Relaxed structures from a DFT study of an adlayer of NO on Ru(10-11)

They can include metastable forms and reference structures, such as a clean host or a free molecule. Learned potentials proposed many of the starting structures, and made any amorphous part.

A slab (N7O7Ru56), relaxed in rev-vdW-DF2 with the first 28 atoms held:
70
Lattice="9.7555 0 0 -4.8777 9.4871 0 0 0 22.5" pbc="T T F"
Ru 3.493 0 6
Ru 8.371 1.355 6
Ru 3.493 2.711 6
Ru -1.385 4.066 6
Ru 3.493 5.421 6
Ru -1.385 6.777 6
Ru 3.493 8.132 6
Ru 0.866 0 6.343
Ru 5.743 1.355 6.343
Ru 0.866 2.711 6.343
Ru 5.744 4.066 6.343
Ru 0.866 5.421 6.343
Ru 5.744 6.777 6.343
Ru 0.866 8.132 6.343
Ru 7.241 0 8.058
Ru 2.363 1.355 8.058
Ru 7.241 2.711 8.058
Ru 2.363 4.066 8.058
Ru -2.515 5.421 8.058
Ru 2.363 6.777 8.058
Ru -2.515 8.132 8.058
Ru 4.614 0 8.401
Ru -0.264 1.355 8.401
Ru 4.614 2.711 8.401
Ru -0.264 4.066 8.401
Ru 4.614 5.421 8.401
Ru -0.264 6.777 8.401
Ru 4.614 8.132 8.401
Ru 1.238 2.722 10.142
Ru 6.128 4.073 10.146
Ru 1.231 5.42 10.098
Ru 1.239 8.123 10.123
Ru -3.645 9.481 10.144
Ru 6.106 1.371 10.154
Ru 6.118 6.779 10.152
Ru 3.49 1.349 10.443
Ru 8.359 0.006 10.465
Ru -1.398 2.72 10.455
Ru 3.497 4.075 10.458
Ru -1.389 5.424 10.464
Ru 3.508 6.771 10.458
Ru -1.368 8.133 10.478
Ru 4.965 2.726 12.106
Ru 4.989 8.157 12.11
Ru 5.019 0.018 12.156
Ru 0.138 1.349 12.165
Ru 0.152 4.04 12.169
Ru 4.942 5.423 12.177
Ru 0.145 6.739 12.158
Ru 2.39 2.686 12.446
Ru 2.379 8.198 12.444
Ru 2.393 0.002 12.494
Ru 7.237 1.341 12.56
Ru 7.248 4.065 12.631
Ru 2.398 5.473 12.585
Ru -2.497 6.771 12.624
N 0.727 2.697 13.632
N 0.923 6.005 13.838
N 1.397 9.387 13.771
N 3.908 5.457 13.872
N 7.272 2.66 14.02
N -2.394 8.213 13.968
N -2.506 5.434 14.065
O 0.643 2.721 14.842
O 4.097 5.522 15.045
O 0.717 6.074 15.012
O 1.227 9.275 14.966
O -2.252 8.34 15.146
O 7.306 2.586 15.206
O -2.506 5.44 15.252

A slab (N7O7Ru56), relaxed in rev-vdW-DF2 with the first 28 atoms held:
70
Lattice="9.7555 0 0 -4.8777 9.4871 0 0 0 22.5" pbc="T T F"
Ru 3.493 0 6
Ru 8.371 1.355 6
Ru 3.493 2.711 6
Ru -1.385 4.066 6
Ru 3.493 5.421 6
Ru -1.385 6.777 6
Ru 3.493 8.132 6
Ru 0.866 0 6.343
Ru 5.743 1.355 6.343
Ru 0.866 2.711 6.343
Ru 5.744 4.066 6.343
Ru 0.866 5.421 6.343
Ru 5.744 6.777 6.343
Ru 0.866 8.132 6.343
Ru 7.241 0 8.058
Ru 2.363 1.355 8.058
Ru 7.241 2.711 8.058
Ru 2.363 4.066 8.058
Ru -2.515 5.421 8.058
Ru 2.363 6.777 8.058
Ru -2.515 8.132 8.058
Ru 4.614 0 8.401
Ru -0.264 1.355 8.401
Ru 4.614 2.711 8.401
Ru -0.264 4.066 8.401
Ru 4.614 5.421 8.401
Ru -0.264 6.777 8.401
Ru 4.614 8.132 8.401
Ru 1.246 0.011 10.14
Ru 6.107 1.351 10.14
Ru 1.229 5.434 10.137
Ru 6.123 6.774 10.143
Ru 1.247 2.704 10.156
Ru 6.126 4.077 10.155
Ru 1.257 8.133 10.159
Ru 3.511 1.368 10.453
Ru -1.383 2.723 10.466
Ru 3.495 4.066 10.467
Ru -1.368 5.42 10.451
Ru 3.504 6.792 10.461
Ru -1.389 8.137 10.451
Ru 3.505 9.48 10.46
Ru 0.087 1.363 12.095
Ru 5.058 2.719 12.146
Ru 0.18 4.067 12.149
Ru 4.966 5.425 12.096
Ru 0.116 6.817 12.097
Ru 5.077 8.137 12.142
Ru 0.117 9.457 12.1
Ru 2.401 0 12.563
Ru 7.269 1.371 12.561
Ru 2.391 2.722 12.577
Ru 7.264 4.069 12.571
Ru 2.389 5.419 12.553
Ru -2.47 6.793 12.572
Ru 2.401 8.136 12.655
N 6.294 2.725 13.808
N 1.41 4.065 13.808
N -3.485 8.137 13.811
N 7.458 0.044 14.028
N 2.591 1.361 13.99
N -2.277 5.421 13.99
N 2.596 6.736 14.025
O 6.006 2.72 14.984
O 1.124 4.076 14.984
O -3.758 8.14 14.99
O 7.59 0.122 15.206
O 2.677 1.355 15.177
O -2.184 5.426 15.176
O 2.738 6.657 15.202

A slab (N7O7Ru56), relaxed in rev-vdW-DF2 with the first 28 atoms held:
70
Lattice="9.7555 0 0 -4.8777 9.4871 0 0 0 22.5" pbc="T T F"
Ru 3.493 0 6
Ru 8.371 1.355 6
Ru 3.493 2.711 6
Ru -1.385 4.066 6
Ru 3.493 5.421 6
Ru -1.385 6.777 6
Ru 3.493 8.132 6
Ru 0.866 0 6.343
Ru 5.743 1.355 6.343
Ru 0.866 2.711 6.343
Ru 5.744 4.066 6.343
Ru 0.866 5.421 6.343
Ru 5.744 6.777 6.343
Ru 0.866 8.132 6.343
Ru 7.241 0 8.058
Ru 2.363 1.355 8.058
Ru 7.241 2.711 8.058
Ru 2.363 4.066 8.058
Ru -2.515 5.421 8.058
Ru 2.363 6.777 8.058
Ru -2.515 8.132 8.058
Ru 4.614 0 8.401
Ru -0.264 1.355 8.401
Ru 4.614 2.711 8.401
Ru -0.264 4.066 8.401
Ru 4.614 5.421 8.401
Ru -0.264 6.777 8.401
Ru 4.614 8.132 8.401
Ru 6.12 1.369 10.137
Ru 1.241 2.704 10.14
Ru 1.251 5.433 10.142
Ru 6.116 6.78 10.148
Ru 1.247 8.127 10.146
Ru 6.135 4.072 10.162
Ru -3.62 9.486 10.161
Ru 3.511 6.782 10.45
Ru 8.372 0.001 10.457
Ru 3.509 1.353 10.455
Ru -1.37 2.725 10.459
Ru 3.493 4.072 10.454
Ru -1.376 5.418 10.467
Ru -1.381 8.143 10.472
Ru 5.071 0.006 12.139
Ru 0.116 1.323 12.093
Ru 4.996 2.752 12.092
Ru 0.199 4.07 12.136
Ru 5.024 5.42 12.105
Ru 0.099 6.782 12.1
Ru 5.025 8.141 12.105
Ru 7.278 1.343 12.548
Ru 2.409 2.735 12.557
Ru 2.402 5.424 12.562
Ru -2.478 6.783 12.636
Ru 2.405 8.145 12.573
Ru 2.397 0.019 12.654
Ru 7.285 4.058 12.654
N 1.389 4.078 13.802
N 1.38 9.48 13.802
N 2.651 1.428 14.016
N 7.507 2.641 14.015
N 2.601 6.779 13.988
N -2.299 5.403 14.066
N -2.486 8.16 14.078
O 5.991 0.003 14.984
O 1.121 4.077 14.983
O 2.813 1.508 15.191
O 7.661 2.556 15.191
O -2.14 5.412 15.243
O 2.68 6.777 15.176
O -2.465 8.158 15.266

A slab (N8O8Ru56), relaxed in rev-vdW-DF2 with the first 28 atoms held:
72
Lattice="9.7555 0 0 -4.8777 9.4871 0 0 0 22.5" pbc="T T F"
Ru 3.493 0 6
Ru 8.371 1.355 6
Ru 3.493 2.711 6
Ru -1.385 4.066 6
Ru 3.493 5.421 6
Ru -1.385 6.777 6
Ru 3.493 8.132 6
Ru 0.866 0 6.343
Ru 5.743 1.355 6.343
Ru 0.866 2.711 6.343
Ru 5.744 4.066 6.343
Ru 0.866 5.421 6.343
Ru 5.744 6.777 6.343
Ru 0.866 8.132 6.343
Ru 7.241 0 8.058
Ru 2.363 1.355 8.058
Ru 7.241 2.711 8.058
Ru 2.363 4.066 8.058
Ru -2.515 5.421 8.058
Ru 2.363 6.777 8.058
Ru -2.515 8.132 8.058
Ru 4.614 0 8.401
Ru -0.264 1.355 8.401
Ru 4.614 2.711 8.401
Ru -0.264 4.066 8.401
Ru 4.614 5.421 8.401
Ru -0.264 6.777 8.401
Ru 4.614 8.132 8.401
Ru 1.242 -0.001 10.149
Ru 6.128 1.372 10.147
Ru 1.231 2.71 10.107
Ru 1.242 5.422 10.132
Ru 6.12 6.771 10.146
Ru 1.242 8.132 10.145
Ru 6.139 4.077 10.158
Ru 3.509 6.776 10.447
Ru 8.376 0.009 10.462
Ru 3.506 1.355 10.466
Ru -1.368 2.72 10.459
Ru 3.499 4.071 10.463
Ru -1.384 5.418 10.469
Ru -1.373 8.138 10.452
Ru 0.181 1.339 12.146
Ru 0.193 4.088 12.139
Ru 5.026 5.442 12.108
Ru 0.109 6.777 12.094
Ru 5 8.109 12.092
Ru 0.183 9.484 12.142
Ru 4.945 2.743 12.155
Ru 7.284 1.338 12.549
Ru 2.389 0.002 12.561
Ru 2.376 2.716 12.64
Ru 7.304 4.067 12.639
Ru 2.388 5.439 12.56
Ru -2.465 6.785 12.631
Ru 2.41 8.154 12.56
N 1.366 1.272 13.82
N 1.364 4.183 13.824
N 1.401 9.484 13.8
N 4.055 2.721 13.858
N 7.512 2.65 14.003
N 2.674 6.788 13.974
N -2.215 8.192 14.012
N -2.409 5.408 14.07
O 6.005 0.003 14.979
O 1.088 1.25 14.996
O 4.202 2.713 15.035
O 1.09 4.204 15.001
O 7.658 2.568 15.178
O 2.778 6.797 15.16
O -2.049 8.258 15.187
O -2.328 5.421 15.256

A slab (N8O8Ru56), relaxed in rev-vdW-DF2 with the first 28 atoms held:
72
Lattice="9.7555 0 0 -4.8777 9.4871 0 0 0 22.5" pbc="T T F"
Ru 3.493 0 6
Ru 8.371 1.355 6
Ru 3.493 2.711 6
Ru -1.385 4.066 6
Ru 3.493 5.421 6
Ru -1.385 6.777 6
Ru 3.493 8.132 6
Ru 0.866 0 6.343
Ru 5.743 1.355 6.343
Ru 0.866 2.711 6.343
Ru 5.744 4.066 6.343
Ru 0.866 5.421 6.343
Ru 5.744 6.777 6.343
Ru 0.866 8.132 6.343
Ru 7.241 0 8.058
Ru 2.363 1.355 8.058
Ru 7.241 2.711 8.058
Ru 2.363 4.066 8.058
Ru -2.515 5.421 8.058
Ru 2.363 6.777 8.058
Ru -2.515 8.132 8.058
Ru 4.614 0 8.401
Ru -0.264 1.355 8.401
Ru 4.614 2.711 8.401
Ru -0.264 4.066 8.401
Ru 4.614 5.421 8.401
Ru -0.264 6.777 8.401
Ru 4.614 8.132 8.401
Ru 1.234 0.007 10.137
Ru 6.117 1.372 10.142
Ru 1.22 2.717 10.096
Ru 6.137 4.064 10.12
Ru 1.242 5.411 10.136
Ru 1.239 8.132 10.127
Ru 6.109 6.771 10.158
Ru 8.383 0.011 10.476
Ru 3.5 1.364 10.46
Ru -1.379 2.718 10.454
Ru 3.506 4.078 10.474
Ru -1.402 5.421 10.454
Ru 3.489 6.779 10.451
Ru -1.38 8.153 10.465
Ru 5.057 0.006 12.141
Ru 0.121 6.732 12.133
Ru 4.964 8.143 12.129
Ru 0.158 1.367 12.176
Ru 4.936 2.731 12.175
Ru 0.151 4.09 12.163
Ru 4.99 5.461 12.203
Ru 7.25 1.363 12.549
Ru 2.396 5.422 12.517
Ru 2.401 8.211 12.498
Ru -2.475 9.455 12.473
Ru 2.395 2.658 12.574
Ru 7.245 4.085 12.611
Ru -2.477 6.797 12.637
N 3.852 6.144 13.639
N 0.657 5.483 13.655
N 1.37 9.4 13.788
N 0.996 2.01 13.858
N 3.92 2.703 13.86
O 3.898 7.47 13.883
N 7.288 2.674 14.002
N -2.498 8.241 13.99
N -2.522 5.452 14.062
O 0.488 5.444 14.852
O 0.823 1.936 15.036
O 4.101 2.657 15.034
O 1.156 9.38 14.979
O 7.328 2.597 15.187
O -2.547 5.444 15.249
O -2.461 8.378 15.173

A slab (N8O8Ru56), relaxed in rev-vdW-DF2 with the first 28 atoms held:
72
Lattice="9.7555 0 0 -4.8777 9.4871 0 0 0 22.5" pbc="T T F"
Ru 3.493 0 6
Ru 8.371 1.355 6
Ru 3.493 2.711 6
Ru -1.385 4.066 6
Ru 3.493 5.421 6
Ru -1.385 6.777 6
Ru 3.493 8.132 6
Ru 0.866 0 6.343
Ru 5.743 1.355 6.343
Ru 0.866 2.711 6.343
Ru 5.744 4.066 6.343
Ru 0.866 5.421 6.343
Ru 5.744 6.777 6.343
Ru 0.866 8.132 6.343
Ru 7.241 0 8.058
Ru 2.363 1.355 8.058
Ru 7.241 2.711 8.058
Ru 2.363 4.066 8.058
Ru -2.515 5.421 8.058
Ru 2.363 6.777 8.058
Ru -2.515 8.132 8.058
Ru 4.614 0 8.401
Ru -0.264 1.355 8.401
Ru 4.614 2.711 8.401
Ru -0.264 4.066 8.401
Ru 4.614 5.421 8.401
Ru -0.264 6.777 8.401
Ru 4.614 8.132 8.401
Ru 1.243 0 10.144
Ru 6.113 1.362 10.141
Ru 1.233 2.713 10.143
Ru 6.12 4.067 10.146
Ru 6.098 6.778 10.107
Ru 1.254 5.433 10.15
Ru 1.252 8.127 10.152
Ru 3.51 1.352 10.449
Ru 8.369 -0.001 10.459
Ru -1.368 2.721 10.451
Ru 3.493 4.075 10.46
Ru -1.375 5.42 10.468
Ru 3.512 6.782 10.457
Ru -1.376 8.143 10.471
Ru 5.061 0.013 12.149
Ru 0.099 1.351 12.089
Ru 4.973 2.722 12.088
Ru 0.181 4.06 12.149
Ru 5.056 8.158 12.147
Ru 5.056 5.403 12.151
Ru 0.052 6.78 12.153
Ru 2.379 0.018 12.564
Ru 7.281 1.345 12.553
Ru 2.406 2.735 12.559
Ru 7.259 4.058 12.567
Ru 2.402 5.409 12.559
Ru -2.515 6.782 12.638
Ru 2.408 8.155 12.564
N 6.283 0.006 13.807
N 1.408 4.066 13.809
N 6.261 5.322 13.829
N -3.493 8.241 13.828
N -0.825 6.79 13.858
N 2.667 1.366 13.975
N 7.533 2.705 13.977
N 2.59 6.78 13.971
O 6.006 0.008 14.986
O 1.127 4.069 14.986
O 5.977 5.306 15.003
O -0.68 6.798 15.034
O -3.779 8.261 15.001
O 2.784 1.377 15.159
O 7.644 2.692 15.16
O 2.686 6.779 15.155

A slab (N8O8Ru56), relaxed in rev-vdW-DF2 with the first 28 atoms held:
72
Lattice="9.7555 0 0 -4.8777 9.4871 0 0 0 22.5" pbc="T T F"
Ru 3.493 0 6
Ru 8.371 1.355 6
Ru 3.493 2.711 6
Ru -1.385 4.066 6
Ru 3.493 5.421 6
Ru -1.385 6.777 6
Ru 3.493 8.132 6
Ru 0.866 0 6.343
Ru 5.743 1.355 6.343
Ru 0.866 2.711 6.343
Ru 5.744 4.066 6.343
Ru 0.866 5.421 6.343
Ru 5.744 6.777 6.343
Ru 0.866 8.132 6.343
Ru 7.241 0 8.058
Ru 2.363 1.355 8.058
Ru 7.241 2.711 8.058
Ru 2.363 4.066 8.058
Ru -2.515 5.421 8.058
Ru 2.363 6.777 8.058
Ru -2.515 8.132 8.058
Ru 4.614 0 8.401
Ru -0.264 1.355 8.401
Ru 4.614 2.711 8.401
Ru -0.264 4.066 8.401
Ru 4.614 5.421 8.401
Ru -0.264 6.777 8.401
Ru 4.614 8.132 8.401
Ru 6.119 1.37 10.143
Ru 1.221 2.719 10.098
Ru 6.14 4.066 10.115
Ru 1.24 5.41 10.14
Ru 1.241 8.135 10.127
Ru 1.228 0.008 10.153
Ru 6.117 6.769 10.159
Ru 3.484 6.773 10.447
Ru 8.378 0.004 10.467
Ru 3.499 1.366 10.474
Ru -1.374 2.716 10.455
Ru 3.51 4.073 10.463
Ru -1.404 5.423 10.458
Ru -1.377 8.144 10.457
Ru 5.053 0.009 12.142
Ru 0.13 6.732 12.128
Ru 4.96 8.127 12.112
Ru 0.173 1.357 12.158
Ru 4.951 2.738 12.164
Ru 0.15 4.091 12.153
Ru 4.997 5.461 12.197
Ru 2.399 5.405 12.524
Ru 2.405 8.214 12.498
Ru -2.499 9.483 12.543
Ru 7.262 1.361 12.551
Ru 2.404 2.654 12.577
Ru 7.256 4.08 12.61
Ru -2.468 6.802 12.632
N 3.855 6.142 13.633
N 0.66 5.496 13.654
N 1.317 1.446 13.818
N 3.972 2.769 13.842
N 1.368 9.399 13.788
O 3.901 7.468 13.878
N 7.334 2.666 14.002
N -2.369 8.213 14.02
N -2.514 5.443 14.057
O 0.485 5.464 14.85
O 1.117 1.398 15.008
O 4.119 2.753 15.021
O 1.157 9.382 14.979
O 7.39 2.59 15.187
O -2.534 5.434 15.243
O -2.281 8.297 15.201

A slab (N9O9Ru56), relaxed in rev-vdW-DF2 with the first 28 atoms held:
74
Lattice="9.7555 0 0 -4.8777 9.4871 0 0 0 22.5" pbc="T T F"
Ru 3.493 0 6
Ru 8.371 1.355 6
Ru 3.493 2.711 6
Ru -1.385 4.066 6
Ru 3.493 5.421 6
Ru -1.385 6.777 6
Ru 3.493 8.132 6
Ru 0.866 0 6.343
Ru 5.743 1.355 6.343
Ru 0.866 2.711 6.343
Ru 5.744 4.066 6.343
Ru 0.866 5.421 6.343
Ru 5.744 6.777 6.343
Ru 0.866 8.132 6.343
Ru 7.241 0 8.058
Ru 2.363 1.355 8.058
Ru 7.241 2.711 8.058
Ru 2.363 4.066 8.058
Ru -2.515 5.421 8.058
Ru 2.363 6.777 8.058
Ru -2.515 8.132 8.058
Ru 4.614 0 8.401
Ru -0.264 1.355 8.401
Ru 4.614 2.711 8.401
Ru -0.264 4.066 8.401
Ru 4.614 5.421 8.401
Ru -0.264 6.777 8.401
Ru 4.614 8.132 8.401
Ru 6.126 1.363 10.133
Ru 1.23 2.706 10.105
Ru 1.243 5.425 10.145
Ru 1.23 8.142 10.104
Ru -3.631 9.486 10.138
Ru 6.125 4.081 10.154
Ru 6.126 6.771 10.153
Ru -1.376 8.132 10.447
Ru 8.382 0.012 10.461
Ru 3.501 1.352 10.456
Ru -1.373 2.721 10.45
Ru 3.501 4.064 10.455
Ru -1.379 5.424 10.474
Ru 3.502 6.786 10.454
Ru 5.058 0.019 12.135
Ru 0.181 1.343 12.139
Ru 4.948 2.743 12.143
Ru 0.164 4.061 12.131
Ru 4.992 5.425 12.102
Ru 0.165 6.79 12.13
Ru 4.946 8.103 12.148
Ru 2.404 0.006 12.542
Ru 7.279 1.357 12.541
Ru 2.343 5.426 12.546
Ru 2.383 2.71 12.625
Ru 7.302 4.071 12.632
Ru -2.455 6.777 12.632
Ru 2.383 8.141 12.624
N 6.232 0.146 13.809
N 1.355 1.221 13.811
N 1.343 4.051 13.804
N 1.339 6.802 13.803
N 4.056 2.734 13.85
N 4.053 8.122 13.853
N 7.583 2.67 13.992
N -2.183 8.18 13.993
N -2.419 5.424 14.07
O 5.965 0.169 14.986
O 1.091 1.196 14.989
O 4.202 2.727 15.027
O 1.122 4.074 14.991
O 1.114 6.78 14.989
O 4.196 8.133 15.031
O 7.771 2.59 15.161
O -2 8.262 15.162
O -2.336 5.424 15.254

A slab (N9O9Ru56), relaxed in rev-vdW-DF2 with the first 28 atoms held:
74
Lattice="9.7555 0 0 -4.8777 9.4871 0 0 0 22.5" pbc="T T F"
Ru 3.493 0 6
Ru 8.371 1.355 6
Ru 3.493 2.711 6
Ru -1.385 4.066 6
Ru 3.493 5.421 6
Ru -1.385 6.777 6
Ru 3.493 8.132 6
Ru 0.866 0 6.343
Ru 5.743 1.355 6.343
Ru 0.866 2.711 6.343
Ru 5.744 4.066 6.343
Ru 0.866 5.421 6.343
Ru 5.744 6.777 6.343
Ru 0.866 8.132 6.343
Ru 7.241 0 8.058
Ru 2.363 1.355 8.058
Ru 7.241 2.711 8.058
Ru 2.363 4.066 8.058
Ru -2.515 5.421 8.058
Ru 2.363 6.777 8.058
Ru -2.515 8.132 8.058
Ru 4.614 0 8.401
Ru -0.264 1.355 8.401
Ru 4.614 2.711 8.401
Ru -0.264 4.066 8.401
Ru 4.614 5.421 8.401
Ru -0.264 6.777 8.401
Ru 4.614 8.132 8.401
Ru 1.26 0.001 10.139
Ru 6.124 1.353 10.141
Ru 1.201 2.712 10.098
Ru 6.123 4.075 10.144
Ru 1.258 5.428 10.137
Ru 6.104 6.789 10.097
Ru 1.226 8.125 10.1
Ru -1.387 2.714 10.443
Ru 3.488 1.367 10.476
Ru 3.487 4.061 10.477
Ru -1.382 5.435 10.48
Ru 3.507 6.793 10.458
Ru -1.374 8.123 10.463
Ru 3.495 9.479 10.483
Ru 5.069 5.438 12.136
Ru 0.19 9.476 12.135
Ru 0.167 1.384 12.155
Ru 4.934 2.711 12.156
Ru 0.163 4.042 12.154
Ru 0.112 6.762 12.155
Ru 4.989 8.147 12.155
Ru 2.407 2.715 12.529
Ru 7.244 1.364 12.558
Ru 7.247 4.064 12.557
Ru 2.406 5.468 12.604
Ru -2.457 6.733 12.585
Ru 2.417 8.18 12.584
Ru -2.471 9.446 12.605
N 0.719 2.716 13.683
N 3.906 2.712 13.842
N 6.24 5.448 13.804
N -0.841 6.724 13.84
N 4.042 8.203 13.839
N 1.367 9.471 13.804
N 7.244 2.714 13.988
N 2.531 5.49 14.369
N -2.343 9.43 14.37
O 0.491 2.717 14.873
O 4.083 2.714 15.018
O 5.998 5.45 14.992
O -0.721 6.653 15.02
O 4.158 8.281 15.019
O 1.122 9.468 14.991
O 7.202 2.716 15.175
O 2.573 5.499 15.532
O -2.299 9.418 15.533

A slab (N9O9Ru56), relaxed in rev-vdW-DF2 with the first 28 atoms held:
74
Lattice="9.7555 0 0 -4.8777 9.4871 0 0 0 22.5" pbc="T T F"
Ru 3.493 0 6
Ru 8.371 1.355 6
Ru 3.493 2.711 6
Ru -1.385 4.066 6
Ru 3.493 5.421 6
Ru -1.385 6.777 6
Ru 3.493 8.132 6
Ru 0.866 0 6.343
Ru 5.743 1.355 6.343
Ru 0.866 2.711 6.343
Ru 5.744 4.066 6.343
Ru 0.866 5.421 6.343
Ru 5.744 6.777 6.343
Ru 0.866 8.132 6.343
Ru 7.241 0 8.058
Ru 2.363 1.355 8.058
Ru 7.241 2.711 8.058
Ru 2.363 4.066 8.058
Ru -2.515 5.421 8.058
Ru 2.363 6.777 8.058
Ru -2.515 8.132 8.058
Ru 4.614 0 8.401
Ru -0.264 1.355 8.401
Ru 4.614 2.711 8.401
Ru -0.264 4.066 8.401
Ru 4.614 5.421 8.401
Ru -0.264 6.777 8.401
Ru 4.614 8.132 8.401
Ru 6.114 1.363 10.148
Ru 1.218 2.719 10.105
Ru 6.124 4.068 10.14
Ru 1.249 5.425 10.136
Ru 6.096 6.772 10.105
Ru 1.241 0.001 10.159
Ru 1.236 8.133 10.15
Ru -1.373 2.714 10.445
Ru 3.506 6.781 10.447
Ru 8.375 0.003 10.468
Ru 3.501 1.359 10.459
Ru 3.498 4.078 10.462
Ru -1.381 5.417 10.457
Ru -1.378 8.135 10.461
Ru 0.151 1.364 12.142
Ru 4.927 2.711 12.141
Ru 0.176 4.084 12.143
Ru 5.055 5.41 12.145
Ru 0.053 6.779 12.139
Ru 5.028 8.129 12.141
Ru 5.032 0.001 12.152
Ru 2.332 0.004 12.54
Ru 7.274 1.33 12.546
Ru 7.276 4.067 12.549
Ru 2.395 5.426 12.548
Ru 2.371 2.72 12.621
Ru -2.504 6.775 12.621
Ru 2.403 8.162 12.552
N 6.29 0.003 13.801
N 1.359 1.379 13.806
N 1.362 4.22 13.818
N 6.236 5.268 13.818
N -0.822 6.791 13.849
N -3.516 8.114 13.807
N 4.053 2.706 13.851
N 7.56 2.692 13.949
N 2.681 6.799 13.952
O 6.007 0.005 14.979
O 1.123 1.359 14.989
O 4.196 2.707 15.027
O 1.09 4.24 14.994
O 5.97 5.251 14.995
O -0.679 6.792 15.025
O -3.747 8.134 14.991
O 7.687 2.686 15.13
O 2.809 6.803 15.133

A slab (N9O9Ru56), relaxed in rev-vdW-DF2 with the first 28 atoms held:
74
Lattice="9.7555 0 0 -4.8777 9.4871 0 0 0 22.5" pbc="T T F"
Ru 3.493 0 6
Ru 8.371 1.355 6
Ru 3.493 2.711 6
Ru -1.385 4.066 6
Ru 3.493 5.421 6
Ru -1.385 6.777 6
Ru 3.493 8.132 6
Ru 0.866 0 6.343
Ru 5.743 1.355 6.343
Ru 0.866 2.711 6.343
Ru 5.744 4.066 6.343
Ru 0.866 5.421 6.343
Ru 5.744 6.777 6.343
Ru 0.866 8.132 6.343
Ru 7.241 0 8.058
Ru 2.363 1.355 8.058
Ru 7.241 2.711 8.058
Ru 2.363 4.066 8.058
Ru -2.515 5.421 8.058
Ru 2.363 6.777 8.058
Ru -2.515 8.132 8.058
Ru 4.614 0 8.401
Ru -0.264 1.355 8.401
Ru 4.614 2.711 8.401
Ru -0.264 4.066 8.401
Ru 4.614 5.421 8.401
Ru -0.264 6.777 8.401
Ru 4.614 8.132 8.401
Ru 1.242 0.003 10.123
Ru 6.122 1.357 10.12
Ru 1.219 2.729 10.097
Ru 6.124 4.073 10.143
Ru 1.22 5.419 10.093
Ru 1.212 8.125 10.085
Ru 6.127 6.774 10.151
Ru 8.38 0.008 10.454
Ru 3.494 1.363 10.455
Ru -1.386 2.708 10.466
Ru 3.508 4.067 10.479
Ru -1.392 5.434 10.465
Ru 3.494 6.786 10.483
Ru -1.39 8.136 10.471
Ru 0.153 9.457 12.145
Ru 0.157 1.375 12.155
Ru 4.949 2.691 12.183
Ru 0.15 4.115 12.162
Ru 4.957 5.418 12.193
Ru 0.185 6.777 12.243
Ru 4.946 8.149 12.187
Ru 7.264 1.377 12.468
Ru 2.411 5.397 12.528
Ru 2.4 8.176 12.528
Ru -2.492 9.458 12.465
Ru 2.395 2.65 12.567
Ru 7.262 4.071 12.624
Ru -2.506 6.771 12.624
N 0.73 5.328 13.72
N 0.734 8.313 13.724
N 0.977 2.009 13.844
N 3.864 8.388 13.848
N 3.921 2.506 13.851
N 3.879 5.434 13.861
N 7.225 2.627 13.965
N -2.644 8.217 13.964
N -2.569 5.419 14.06
O 0.52 5.278 14.907
O 0.513 8.347 14.908
O 0.791 1.932 15.02
O 4.088 2.346 15.018
O 4.044 5.449 15.04
O 4.037 8.542 15.014
O 7.262 2.483 15.149
O -2.698 8.364 15.146
O -2.637 5.423 15.245

A slab (N11O11Ru56), relaxed in rev-vdW-DF2 with the first 28 atoms held:
78
Lattice="9.7555 0 0 -4.8777 9.4871 0 0 0 22.5" pbc="T T F"
Ru 3.493 0 6
Ru 8.371 1.355 6
Ru 3.493 2.711 6
Ru -1.385 4.066 6
Ru 3.493 5.421 6
Ru -1.385 6.777 6
Ru 3.493 8.132 6
Ru 0.866 0 6.343
Ru 5.743 1.355 6.343
Ru 0.866 2.711 6.343
Ru 5.744 4.066 6.343
Ru 0.866 5.421 6.343
Ru 5.744 6.777 6.343
Ru 0.866 8.132 6.343
Ru 7.241 0 8.058
Ru 2.363 1.355 8.058
Ru 7.241 2.711 8.058
Ru 2.363 4.066 8.058
Ru -2.515 5.421 8.058
Ru 2.363 6.777 8.058
Ru -2.515 8.132 8.058
Ru 4.614 0 8.401
Ru -0.264 1.355 8.401
Ru 4.614 2.711 8.401
Ru -0.264 4.066 8.401
Ru 4.614 5.421 8.401
Ru -0.264 6.777 8.401
Ru 4.614 8.132 8.401
Ru 1.24 0.012 10.121
Ru 6.111 1.345 10.089
Ru 1.232 2.724 10.089
Ru 6.116 4.061 10.124
Ru 1.264 5.429 10.127
Ru 6.101 6.779 10.124
Ru 1.264 8.132 10.129
Ru -1.367 5.431 10.439
Ru -1.368 8.126 10.444
Ru 8.384 0 10.47
Ru 3.5 1.393 10.47
Ru 8.376 2.676 10.466
Ru 3.506 4.07 10.472
Ru 3.5 6.778 10.472
Ru 0.088 4.082 12.131
Ru 5.041 5.429 12.136
Ru 0.078 6.78 12.145
Ru 5.042 8.132 12.133
Ru 0.088 9.475 12.134
Ru 0.136 1.354 12.283
Ru 5.014 2.716 12.284
Ru 7.266 1.381 12.517
Ru 2.392 2.69 12.517
Ru 7.257 4.077 12.633
Ru 2.382 5.424 12.6
Ru -2.507 6.782 12.625
Ru 2.383 8.136 12.605
Ru -2.499 9.484 12.633
N 4.1 0.062 13.839
N 8.709 1.088 13.837
N 3.832 2.987 13.838
N -0.777 4.015 13.837
N 6.223 5.401 13.833
N -0.826 6.784 13.846
N -3.537 8.16 13.832
N 1.632 1.469 13.89
N 6.51 2.608 13.889
N 2.365 5.364 14.368
N 2.367 8.195 14.373
O 4.237 0.133 15.016
O 8.783 1.006 15.017
O 3.907 3.072 15.018
O -0.635 3.951 15.014
O 5.954 5.391 15.011
O -0.693 6.787 15.027
O -3.809 8.173 15.009
O 1.527 1.512 15.085
O 6.406 2.564 15.085
O 2.248 5.307 15.524
O 2.246 8.252 15.529
